Relaxed crystal structures

VCr3Mn (Cmmm), relaxed in r2SCAN:
{"group": "Cmmm", "cell": {"a": 20.982, "b": 4.191, "c": 2.983}, "sites": [["Cr", "2a", 0, 0, 0], ["Cr", "2c", 0.5, 0, 0.5], ["Cr", "4g", 0.401, 0, 0], ["Cr", "4h", 0.1002, 0, 0.5], ["V", "4g", 0.1994, 0, 0], ["Mn", "4h", 0.2992, 0, 0.5]]}
